Relaxed point defects in Ga2SbAs (P-4m2)

Each is one defect in a periodic cell, named by the atoms that it adds and removes. Nearby atoms may have rearranged, and its site needn't be the most stable one. Unless it was free, the lattice is the bulk crystal's, which may come from another functional.

Mn in place of one Ga atom (As12Ga23MnSb12, charge -1, atomic moments summing to 4.5 μB), relaxed in HSE06:
48
Lattice="-4.1569 -8.3137 -5.8799 4.1569 -8.3137 5.8799 -8.3137 4.1569 5.8799" pbc="T T T"
As -2.085 -10.366 -2.943
As -6.336 -6.235 -2.916
Ga -2.054 -12.444 -1.585
Ga -6.27 -8.298 -1.575
Ga -2.038 -8.292 -1.564
Ga -6.283 -4.171 -1.572
Ga -2.039 -4.173 -1.568
Sb -4.143 -12.477 -0.004
Sb -4.157 -8.31 -0.024
Sb 0.02 -8.32 0.029
Sb -4.156 -4.156 -0.033
Sb -8.337 -4.133 0.021
Sb 0.014 -4.148 0.031
Ga -0.005 -10.433 1.531
Ga -4.153 -6.228 1.539
Ga -4.135 -2.083 1.547
Ga 0.013 -2.033 1.533
Ga -4.171 -10.388 1.55
Ga -8.32 -6.225 1.57
Ga 0.012 -6.234 1.574
Ga -8.283 -2.066 1.597
Mn -0.007 -14.546 1.685
As -6.238 -10.396 2.941
As -2.086 -10.407 2.92
As 2.056 -10.419 2.927
As -6.221 -6.224 2.922
As -2.079 -6.235 2.931
As -6.194 -2.08 2.939
As -2.064 -2.07 2.928
As 2.072 -6.242 2.961
As -10.308 -2.076 2.973
Ga -6.258 -12.49 4.303
Ga -6.253 -8.298 4.293
Ga -2.079 -8.327 4.289
Ga 2.099 -8.349 4.296
Ga -6.227 -4.157 4.306
Ga -2.063 -4.149 4.295
Ga -6.234 -0.002 4.31
Sb -8.318 -12.442 5.857
Sb -8.313 -8.337 5.852
Sb -4.161 -8.323 5.867
Sb 0.006 -8.315 5.862
Sb -4.144 -4.16 5.881
Sb -4.166 -0.011 5.906
Ga -4.185 -6.248 7.441
Ga -0.043 -6.245 7.45
Ga -4.173 -2.089 7.466
As -2.107 -6.248 8.807

Mn in place of one Ga atom (As12Ga23MnSb12, charge +2, atomic moments summing to 2.7 μB), loosely relaxed in HSE06:
48
Lattice="-4.1569 -8.3137 -5.8799 4.1569 -8.3137 5.8799 -8.3137 4.1569 5.8799" pbc="T T T"
Mn -4.155 -6.223 -4.084
As -6.362 -6.236 -2.954
Ga -2.098 -12.487 -1.575
Ga -6.256 -8.332 -1.592
Ga -2.072 -8.322 -1.581
Ga -6.256 -4.153 -1.607
Ga -2.081 -4.145 -1.57
Sb -4.161 -8.307 -0.028
Sb -8.323 -4.167 0.018
Sb -4.173 -4.161 -0.013
Ga -4.157 -10.382 1.536
Ga -4.168 -6.243 1.547
Ga -8.219 -2.075 1.546
Ga -4.143 -2.08 1.539
Ga -0.006 -10.416 1.615
Ga -8.314 -6.251 1.569
Ga -0.001 -6.239 1.592
Ga 0.009 -2.053 1.625
As -6.228 -10.383 2.917
As -2.1 -10.389 2.933
As 2.082 -10.389 2.95
As -6.235 -6.242 2.932
As -2.087 -6.234 2.919
As -10.257 -2.078 2.938
As -6.184 -2.081 2.948
As -2.082 -2.085 2.934
As -10.37 -6.242 2.955
Ga -6.212 -12.448 4.263
Ga -6.212 -8.324 4.279
Ga -2.082 -8.307 4.273
Ga 2.069 -8.302 4.301
Ga -6.223 -4.166 4.278
Ga -2.088 -4.163 4.278
Ga -6.232 -0.006 4.297
Sb -8.29 -12.418 5.897
Sb -8.292 -8.359 5.882
Sb -4.143 -8.306 5.882
Sb -0.009 -8.31 5.876
Sb -8.294 -4.177 5.874
Sb -4.152 -4.161 5.879
Sb -0.014 -4.156 5.883
Sb -8.306 0.025 5.885
Sb -4.16 -0.004 5.885
Ga -4.185 -6.23 7.433
Ga -0.111 -6.233 7.425
Ga -4.155 -2.088 7.436
As -2.134 -6.234 8.837
As -6.223 -2.077 8.816

Mn in place of one Ga atom (As12Ga23MnSb12, charge +1, atomic moments summing to 3.3 μB), loosely relaxed in HSE06:
48
Lattice="-4.1569 -8.3137 -5.8799 4.1569 -8.3137 5.8799 -8.3137 4.1569 5.8799" pbc="T T T"
As -6.321 -6.232 -2.888
Ga -2.105 -12.478 -1.592
Ga -6.292 -8.297 -1.564
Ga -2.076 -8.311 -1.568
Ga -6.284 -4.173 -1.554
Ga -2.07 -4.153 -1.562
Sb -4.17 -8.31 -0.015
Sb -4.166 -4.152 -0.019
Sb -8.338 -4.141 0.029
Ga -4.162 -10.388 1.546
Ga -4.137 -6.227 1.534
Ga -4.135 -2.08 1.544
Ga -0.018 -10.467 1.598
Ga -8.302 -6.228 1.565
Ga 0.006 -6.232 1.578
Ga -8.28 -2.068 1.573
Ga 0.014 -2.007 1.605
Mn -0.007 -14.546 1.702
As -6.238 -10.396 2.92
As -2.102 -10.41 2.943
As -6.21 -6.229 2.912
As -2.078 -6.234 2.924
As 2.064 -6.244 2.936
As -6.192 -2.079 2.943
As -10.372 -6.217 2.95
As -10.271 -2.071 2.998
As -2.072 -2.061 2.951
Ga -6.215 -12.479 4.275
Ga -6.207 -8.308 4.259
Ga -2.074 -8.316 4.286
Ga 2.059 -8.324 4.286
Ga -6.231 -4.165 4.276
Ga -2.078 -4.157 4.284
Ga -6.232 0.002 4.291
Sb -8.307 -12.423 5.814
Sb -8.293 -8.36 5.811
Sb -4.149 -8.317 5.875
Sb 0 -8.312 5.877
Sb -8.295 -4.192 5.89
Sb -4.153 -4.156 5.884
Sb -0.004 -4.165 5.892
Sb -8.303 0.041 5.89
Sb -4.184 -0.01 5.917
Ga -4.175 -6.243 7.43
Ga -0.031 -6.247 7.448
Ga -4.169 -2.089 7.459
As -6.239 -6.258 8.81
As -2.095 -6.243 8.804

Ti in place of one Ga atom (As12Ga23Sb12Ti, charge +1), relaxed in r2SCAN+rVV10:
48
Lattice="-4.1569 -8.3137 -5.8799 4.1569 -8.3137 5.8799 -8.3137 4.1569 5.8799" pbc="T T T"
As -6.34 -6.242 -2.946
Ga -2.111 -12.473 -1.593
Ga -6.256 -8.34 -1.568
Ga -6.251 -4.145 -1.575
Ga -2.06 -8.333 -1.544
Ga -2.058 -4.13 -1.544
Sb -4.166 -8.306 -0.013
Sb -8.317 -4.161 0.009
Sb -4.163 -4.166 -0.007
Ga -4.158 -10.387 1.549
Ga 0 -10.418 1.603
Ga -8.309 -6.242 1.567
Ga -4.159 -6.24 1.568
Ga -0.001 -6.232 1.574
Ga -8.235 -2.071 1.551
Ga -4.146 -2.086 1.559
Ga 0.013 -2.044 1.602
Ti 0.002 -14.533 1.733
As -6.237 -10.394 2.914
As -2.092 -10.398 2.932
As -10.374 -6.228 2.946
As -6.239 -6.243 2.937
As -2.078 -6.238 2.928
As -6.202 -2.085 2.949
As -2.077 -2.081 2.932
As -10.284 -2.078 2.96
Ga -6.203 -12.462 4.268
Ga -6.205 -8.327 4.274
Ga -2.08 -8.315 4.278
Ga 2.05 -8.305 4.287
Ga -6.234 -4.168 4.293
Ga -2.083 -4.161 4.282
Ga -6.237 -0.004 4.297
Sb -8.303 -12.415 5.875
Sb -8.305 -8.349 5.863
Sb -4.144 -8.309 5.872
Sb -0.017 -8.327 5.873
Sb -8.294 -4.177 5.893
Sb -4.156 -4.157 5.863
Sb -0.016 -4.152 5.872
Sb -8.295 0.025 5.896
Sb -4.169 0 5.884
Ga -4.18 -6.228 7.427
Ga -0.094 -6.238 7.415
Ga -4.163 -2.086 7.432
As -6.227 -6.234 8.825
As -2.122 -6.239 8.821
As -6.23 -2.075 8.811

Ti in place of one Ga atom (As12Ga23Sb12Ti, charge -1, atomic moments summing to 1.5 μB), loosely relaxed in r2SCAN+rVV10:
48
Lattice="-4.1569 -8.3137 -5.8799 4.1569 -8.3137 5.8799 -8.3137 4.1569 5.8799" pbc="T T T"
Ti -4.117 -6.221 -3.927
As -6.446 -6.257 -2.968
Ga -2.038 -12.449 -1.582
Ga -6.286 -8.323 -1.603
Ga -2.029 -8.306 -1.572
Ga -6.288 -4.172 -1.621
Ga -2.034 -4.156 -1.575
Sb -4.167 -4.167 -0.054
Sb -0.025 -16.484 0.049
Sb -0.011 -12.603 0.041
Sb -4.165 -8.305 -0.047
Sb -8.332 -4.143 -0.01
Sb 0.018 -4.135 0.03
Ga -0.009 -10.465 1.529
Ga -4.182 -10.396 1.523
Ga -4.16 -6.234 1.538
Ga -8.15 -2.069 1.544
Ga -4.103 -2.087 1.53
Ga 0.045 -1.997 1.531
Ga -8.3 -6.218 1.562
Ga 0.011 -6.234 1.568
As -6.237 -10.383 2.93
As -2.101 -10.4 2.902
As 2.045 -10.411 2.94
As -10.369 -6.205 2.937
As -6.223 -6.234 2.934
As -2.081 -6.242 2.92
As -6.129 -2.085 2.946
As -2.044 -2.086 2.91
As 2.069 -6.24 2.957
As -10.125 -2.074 2.979
Ga -6.294 -12.45 4.314
Ga -6.277 -8.31 4.314
Ga -2.086 -8.33 4.27
Ga 2.098 -8.329 4.304
Ga -6.229 -4.162 4.298
Ga -2.076 -4.156 4.276
Ga -6.24 -0.003 4.305
Sb -4.157 -8.312 5.86
Sb -0.01 -8.314 5.854
Sb -8.291 -4.176 5.904
Sb -4.15 -4.16 5.875
Sb 0.002 -4.175 5.854
Sb -4.168 -0.008 5.901
Ga -4.218 -6.242 7.442
Ga -0.171 -6.242 7.433
Ga -4.175 -2.09 7.462
As -2.186 -6.23 8.843

Ti in place of one Ga atom (As12Ga23Sb12Ti, charge -3), loosely relaxed in r2SCAN+rVV10:
48
Lattice="-4.1569 -8.3137 -5.8799 4.1569 -8.3137 5.8799 -8.3137 4.1569 5.8799" pbc="T T T"
Ti -4.141 -5.931 -3.623
As -6.391 -6.624 -2.996
Ga -2.629 -4.216 -2.122
Ga -2.047 -8.432 -1.605
Ga -2.002 -12.456 -1.532
Ga -6.356 -8.512 -1.504
Sb -8.033 -4.218 -0.257
Sb -0.289 -4.054 -0.18
Sb -4.181 -8.28 -0.049
Sb -4.124 -12.474 0.066
Sb -4.166 -4.143 0.057
Sb 0.026 -16.245 0.2
Sb -0.041 -12.446 0.215
Ga -8.064 -2.209 1.44
Ga -0.013 -10.202 1.531
Ga -8.243 -6.166 1.507
Ga -0.004 -6.033 1.525
Ga 0.03 -1.962 1.461
Ga -4.168 -10.33 1.567
Ga -4.142 -6.225 1.589
Ga -4.072 -2.075 1.611
As -10.123 -2.408 2.77
As -2.077 -10.254 2.921
As -10.34 -6.28 2.885
As -6.231 -10.353 2.99
As 2.022 -10.246 2.978
As -6.219 -6.24 2.981
As -2.05 -6.231 2.959
As 2.043 -6.204 2.985
As -1.998 -2.169 2.957
As -6.128 -2.064 2.968
Ga -1.675 -12.56 3.824
Ga -2.089 -8.273 4.323
Ga -2.047 -4.198 4.334
Ga -6.218 -4.139 4.308
Ga -6.242 -12.404 4.44
Ga -6.322 -8.303 4.417
Ga 2.145 -8.219 4.418
Ga -6.359 0.005 4.378
Sb -4.158 -8.314 5.934
Sb -0.015 -8.298 5.927
Sb -4.142 -4.161 5.917
Sb -8.311 -4.002 5.857
Sb -4.25 -0.038 5.96
Ga -4.227 -6.227 7.518
Ga -0.174 -6.24 7.535
Ga -4.181 -2.096 7.537
As -2.203 -6.192 8.931

Ti in place of one Ga atom (As12Ga23Sb12Ti, charge -2, atomic moments summing to 2.1 μB), loosely relaxed in r2SCAN+rVV10:
48
Lattice="-4.1569 -8.3137 -5.8799 4.1569 -8.3137 5.8799 -8.3137 4.1569 5.8799" pbc="T T T"
Ti -4.107 -6.223 -4.104
As -6.357 -6.235 -2.951
Ga -2.071 -12.45 -1.607
Ga -6.289 -8.303 -1.605
Ga -2.014 -8.309 -1.561
Ga -6.313 -4.171 -1.602
Ga -2.028 -4.171 -1.563
Sb -4.169 -4.158 -0.055
Sb -0.032 -16.556 0.007
Sb -0.027 -12.524 -0.008
Sb -4.161 -8.305 -0.049
Sb 0.029 -8.336 0.047
Sb -8.344 -4.128 0.018
Sb 0.019 -4.137 0.049
Ga -4.176 -10.386 1.528
Ga -4.154 -6.227 1.528
Ga -4.109 -2.088 1.536
Ga 0.049 -2.013 1.546
Ga -0.006 -10.453 1.55
Ga -8.303 -6.217 1.565
Ga 0.018 -6.234 1.572
Ga -8.219 -2.066 1.594
As -6.235 -10.385 2.93
As -2.099 -10.396 2.917
As 2.062 -10.432 2.943
As -10.364 -6.203 2.946
As -6.214 -6.231 2.928
As -2.079 -6.238 2.921
As -6.152 -2.084 2.945
As -2.047 -2.08 2.921
As 2.072 -6.249 2.961
As -10.206 -2.082 3.009
Ga -6.286 -12.468 4.306
Ga 2.081 -8.352 4.286
Ga -6.272 -8.306 4.302
Ga -2.089 -8.324 4.275
Ga -6.24 -4.162 4.299
Ga -2.078 -4.154 4.276
Ga -6.252 -0.003 4.308
Sb -4.158 -8.322 5.866
Sb -0.009 -8.311 5.863
Sb -4.153 -4.161 5.876
Sb -0.001 -4.17 5.864
Sb -4.173 -0.005 5.903
Ga -4.204 -6.248 7.44
Ga -0.095 -6.241 7.456
Ga -4.177 -2.086 7.463
As -2.147 -6.24 8.826

Ti in place of one Ga atom (As12Ga23Sb12Ti, atomic moments summing to 0.8 μB), loosely relaxed in r2SCAN+rVV10:
48
Lattice="-4.1569 -8.3137 -5.8799 4.1569 -8.3137 5.8799 -8.3137 4.1569 5.8799" pbc="T T T"
Ti -4.159 -6.223 -4.069
As -6.404 -6.247 -2.928
Ga -2.073 -12.466 -1.582
Ga -6.27 -8.34 -1.581
Ga -2.041 -8.324 -1.553
Ga -6.267 -4.148 -1.587
Ga -2.039 -4.137 -1.551
Sb 0.01 -16.559 0.018
Sb -4.164 -8.307 -0.029
Sb -8.325 -4.151 0.005
Sb -4.161 -4.163 -0.028
Ga -4.167 -10.388 1.543
Ga -4.13 -2.084 1.549
Ga -0.001 -10.426 1.554
Ga -8.307 -6.231 1.567
Ga -4.158 -6.235 1.552
Ga 0.006 -6.23 1.574
Ga -8.22 -2.067 1.555
Ga 0.028 -2.034 1.558
As -6.238 -10.391 2.922
As -2.091 -10.397 2.915
As 2.067 -10.397 2.939
As -10.376 -6.227 2.945
As -6.23 -6.237 2.933
As -2.08 -6.238 2.924
As 2.077 -6.237 2.947
As -6.179 -2.084 2.942
As -2.061 -2.087 2.92
As -10.231 -2.075 2.981
Ga -6.24 -12.465 4.285
Ga -6.237 -8.316 4.288
Ga -2.08 -8.322 4.273
Ga 2.088 -8.322 4.301
Ga -6.235 -4.163 4.295
Ga -2.082 -4.159 4.28
Ga -6.237 -0.005 4.299
Sb -8.302 -8.366 5.888
Sb -4.149 -8.311 5.86
Sb -0.01 -8.324 5.859
Sb -8.291 -4.163 5.901
Sb -4.156 -4.156 5.868
Sb -0.01 -4.158 5.863
Sb -8.289 0.016 5.904
Sb -4.169 -0.005 5.892
Ga -4.198 -6.236 7.43
Ga -0.121 -6.242 7.418
Ga -4.171 -2.087 7.447
As -2.145 -6.238 8.822

Ti in place of one Ga atom (As12Ga23Sb12Ti, charge +1), relaxed in HSE06:
48
Lattice="-4.1569 -8.3137 -5.8799 4.1569 -8.3137 5.8799 -8.3137 4.1569 5.8799" pbc="T T T"
As -6.322 -6.238 -2.949
Ga -2.104 -12.479 -1.588
Ga -6.249 -8.341 -1.572
Ga -6.243 -4.141 -1.571
Ga -2.065 -8.331 -1.545
Ga -2.068 -4.127 -1.548
Sb -4.164 -8.31 -0.012
Sb -8.314 -4.166 0.01
Sb -4.16 -4.166 -0.002
Ga -4.162 -10.389 1.549
Ga -8.248 -2.074 1.546
Ga -0.001 -10.425 1.601
Ga -8.309 -6.247 1.567
Ga -4.159 -6.242 1.563
Ga -0.002 -6.235 1.566
Ga -4.153 -2.084 1.556
Ga 0.012 -2.04 1.6
Ti -0.002 -14.537 1.71
As -6.24 -10.392 2.919
As -2.093 -10.395 2.931
As -10.376 -6.23 2.948
As -6.237 -6.241 2.936
As -2.078 -6.238 2.926
As -10.308 -2.076 2.949
As -6.211 -2.086 2.948
As -2.08 -2.085 2.927
Ga -6.204 -12.456 4.278
Ga -6.208 -8.325 4.281
Ga -2.081 -8.313 4.285
Ga 2.057 -8.302 4.294
Ga -6.231 -4.168 4.3
Ga -2.081 -4.162 4.288
Ga -6.234 -0.002 4.3
Sb -8.302 -12.405 5.881
Sb -8.306 -8.362 5.871
Sb -4.15 -8.307 5.875
Sb -0.009 -8.323 5.872
Sb -8.299 -4.182 5.892
Sb -4.154 -4.157 5.869
Sb -0.011 -4.152 5.873
Sb -8.303 0.027 5.893
Sb -4.162 -0.002 5.879
Ga -4.172 -6.227 7.431
Ga -0.081 -6.237 7.41
Ga -4.164 -2.085 7.432
As -6.227 -6.231 8.821
As -2.11 -6.233 8.824
As -6.233 -2.078 8.811

Ti in place of one Ga atom (As12Ga23Sb12Ti, atomic moments summing to 0.9 μB), relaxed in HSE06:
48
Lattice="-4.1569 -8.3137 -5.8799 4.1569 -8.3137 5.8799 -8.3137 4.1569 5.8799" pbc="T T T"
Ti -4.16 -6.223 -4.104
As -6.394 -6.248 -2.928
Ga -2.069 -12.462 -1.575
Ga -6.268 -8.337 -1.574
Ga -2.044 -8.318 -1.552
Ga -6.269 -4.152 -1.581
Ga -2.043 -4.135 -1.551
Sb 0.004 -16.573 0.007
Sb -4.162 -8.309 -0.026
Sb -8.324 -4.152 0.01
Sb -4.161 -4.163 -0.03
Sb 0.019 -4.142 0.026
Ga -4.17 -10.39 1.543
Ga -4.155 -6.235 1.545
Ga -4.132 -2.085 1.543
Ga -0.003 -10.429 1.552
Ga -8.309 -6.235 1.567
Ga 0.007 -6.234 1.57
Ga -8.231 -2.069 1.557
Ga 0.025 -2.037 1.554
As -6.24 -10.39 2.927
As -2.091 -10.399 2.917
As 2.064 -10.393 2.937
As -10.382 -6.224 2.944
As -6.225 -6.235 2.929
As -2.079 -6.239 2.924
As -6.182 -2.082 2.94
As -2.063 -2.085 2.919
As 2.076 -6.235 2.952
As -10.245 -2.069 2.978
Ga -6.24 -12.463 4.296
Ga -6.232 -8.312 4.291
Ga -2.083 -8.322 4.282
Ga 2.087 -8.319 4.306
Ga -6.23 -4.161 4.301
Ga -2.079 -4.158 4.286
Ga -6.234 -0.002 4.305
Sb -8.298 -8.356 5.874
Sb -4.151 -8.31 5.868
Sb -0.007 -8.322 5.86
Sb -8.293 -4.167 5.901
Sb -4.152 -4.159 5.872
Sb -0.006 -4.157 5.864
Sb -4.166 -0.009 5.896
Ga -4.192 -6.235 7.436
Ga -0.106 -6.24 7.415
Ga -4.173 -2.089 7.448
As -2.131 -6.235 8.822

Ti in place of one Ga atom (As12Ga23Sb12Ti, charge -1, atomic moments summing to 1.5 μB), relaxed in HSE06:
48
Lattice="-4.1569 -8.3137 -5.8799 4.1569 -8.3137 5.8799 -8.3137 4.1569 5.8799" pbc="T T T"
Ti -4.119 -6.227 -3.939
As -6.459 -6.251 -2.961
Ga -2.032 -12.452 -1.567
Ga -6.291 -8.312 -1.599
Ga -2.017 -8.304 -1.572
Ga -6.293 -4.174 -1.612
Ga -2.026 -4.147 -1.571
Sb -4.162 -8.303 -0.06
Sb -4.164 -4.177 -0.059
Sb -0.022 -16.496 0.032
Sb -0.009 -12.603 0.039
Sb -8.327 -4.143 0.006
Sb 0.018 -4.138 0.038
Ga -0.009 -10.471 1.517
Ga -4.187 -10.386 1.524
Ga -4.161 -6.239 1.533
Ga -4.096 -2.092 1.525
Ga 0.042 -1.999 1.517
Ga -8.305 -6.221 1.572
Ga 0.011 -6.238 1.566
Ga -8.164 -2.066 1.551
As -6.245 -10.385 2.93
As -2.101 -10.407 2.893
As 2.039 -10.399 2.937
As -10.382 -6.215 2.94
As -6.219 -6.235 2.935
As -2.083 -6.238 2.915
As -6.127 -2.083 2.933
As -2.039 -2.081 2.91
As 2.068 -6.236 2.955
As -10.129 -2.066 2.989
Ga -6.285 -12.454 4.322
Ga -6.286 -8.311 4.32
Ga -2.092 -8.332 4.264
Ga 2.097 -8.321 4.313
Ga -6.223 -4.158 4.3
Ga -2.071 -4.153 4.28
Ga -6.238 -0.004 4.307
Sb -4.16 -8.313 5.856
Sb -0.02 -8.318 5.853
Sb -8.285 -4.18 5.91
Sb -4.146 -4.166 5.879
Sb 0.003 -4.163 5.857
Sb -4.169 -0.005 5.905
Ga -4.215 -6.248 7.447
Ga -0.161 -6.239 7.423
Ga -4.181 -2.09 7.457
As -2.172 -6.23 8.836

Ti in place of one Ga atom (As12Ga23Sb12Ti, charge -3), relaxed in HSE06:
48
Lattice="-4.1569 -8.3137 -5.8799 4.1569 -8.3137 5.8799 -8.3137 4.1569 5.8799" pbc="T T T"
Ti -4.145 -5.926 -3.63
As -6.381 -6.611 -3.001
Ga -2.621 -4.216 -2.109
Ga -2.041 -8.428 -1.6
Ga -2.001 -12.457 -1.537
Ga -6.334 -8.5 -1.511
Sb -8.041 -4.214 -0.252
Sb -0.292 -4.05 -0.175
Sb -4.169 -8.282 -0.04
Sb -4.113 -12.473 0.068
Sb -4.162 -4.145 0.053
Sb 0.026 -16.231 0.216
Sb -0.052 -12.475 0.209
Ga -8.093 -2.207 1.438
Ga 0.029 -1.958 1.444
Ga -0.007 -10.233 1.525
Ga -8.258 -6.166 1.499
Ga -0.005 -6.038 1.514
Ga -4.171 -10.332 1.571
Ga -4.145 -6.222 1.586
Ga -4.086 -2.08 1.609
As -10.142 -2.395 2.784
As -2.074 -10.254 2.916
As -10.353 -6.275 2.882
As -2.001 -2.163 2.947
As -6.236 -10.362 2.997
As 2.026 -10.25 2.978
As -6.226 -6.24 2.973
As -2.049 -6.229 2.958
As 2.04 -6.21 2.981
As -6.148 -2.06 2.968
Ga -1.671 -12.555 3.825
Ga -2.086 -8.274 4.333
Ga -2.04 -4.191 4.337
Ga -6.216 -4.138 4.311
Ga -6.331 -8.301 4.419
Ga 2.165 -8.223 4.425
Ga -6.358 0.008 4.39
Ga -6.251 -12.411 4.46
Sb -4.169 -8.315 5.927
Sb 0.001 -8.299 5.928
Sb -4.14 -4.16 5.916
Sb -8.307 -4.014 5.867
Sb -4.234 -0.036 5.95
Ga -4.221 -6.229 7.512
Ga -0.163 -6.239 7.53
Ga -4.182 -2.092 7.531
As -2.197 -6.193 8.931

Ti in place of one Ga atom (As12Ga23Sb12Ti, charge -2, atomic moments summing to 2.1 μB), relaxed in HSE06:
48
Lattice="-4.1569 -8.3137 -5.8799 4.1569 -8.3137 5.8799 -8.3137 4.1569 5.8799" pbc="T T T"
As -6.361 -6.234 -2.932
Ga -2.069 -12.441 -1.606
Ga -6.29 -8.3 -1.592
Ga -2.016 -8.3 -1.56
Ga -6.305 -4.17 -1.588
Ga -2.026 -4.168 -1.558
Sb -0.036 -16.576 -0.009
Sb -0.025 -12.508 -0.024
Sb -4.16 -8.301 -0.048
Sb -4.162 -4.163 -0.046
Sb -8.347 -4.132 0.021
Sb 0.029 -8.332 0.052
Sb 0.023 -4.146 0.057
Ga -0.005 -10.453 1.539
Ga -4.177 -10.378 1.531
Ga -4.151 -6.231 1.529
Ga -4.113 -2.088 1.535
Ga 0.042 -2.018 1.537
Ga -8.31 -6.221 1.569
Ga 0.023 -6.239 1.58
Ga -8.239 -2.066 1.593
Ti 0.042 -14.536 1.739
As -6.24 -10.391 2.933
As -2.094 -10.403 2.912
As 2.061 -10.436 2.934
As -10.374 -6.196 2.943
As -6.213 -6.228 2.926
As -2.077 -6.235 2.925
As -6.162 -2.082 2.939
As -2.047 -2.075 2.92
As 2.081 -6.246 2.968
As -10.217 -2.075 3.015
Ga -6.289 -12.474 4.309
Ga 2.081 -8.356 4.278
Ga -6.274 -8.304 4.296
Ga -2.095 -8.327 4.278
Ga -6.238 -4.159 4.303
Ga -2.071 -4.149 4.286
Ga -6.248 -0.002 4.31
Sb -4.169 -8.32 5.866
Sb -0.004 -8.315 5.857
Sb -4.151 -4.162 5.879
Sb 0.009 -4.165 5.873
Sb -4.174 -0.008 5.909
Ga -4.197 -6.248 7.443
Ga -0.077 -6.246 7.448
Ga -4.179 -2.09 7.462
As -2.129 -6.24 8.819
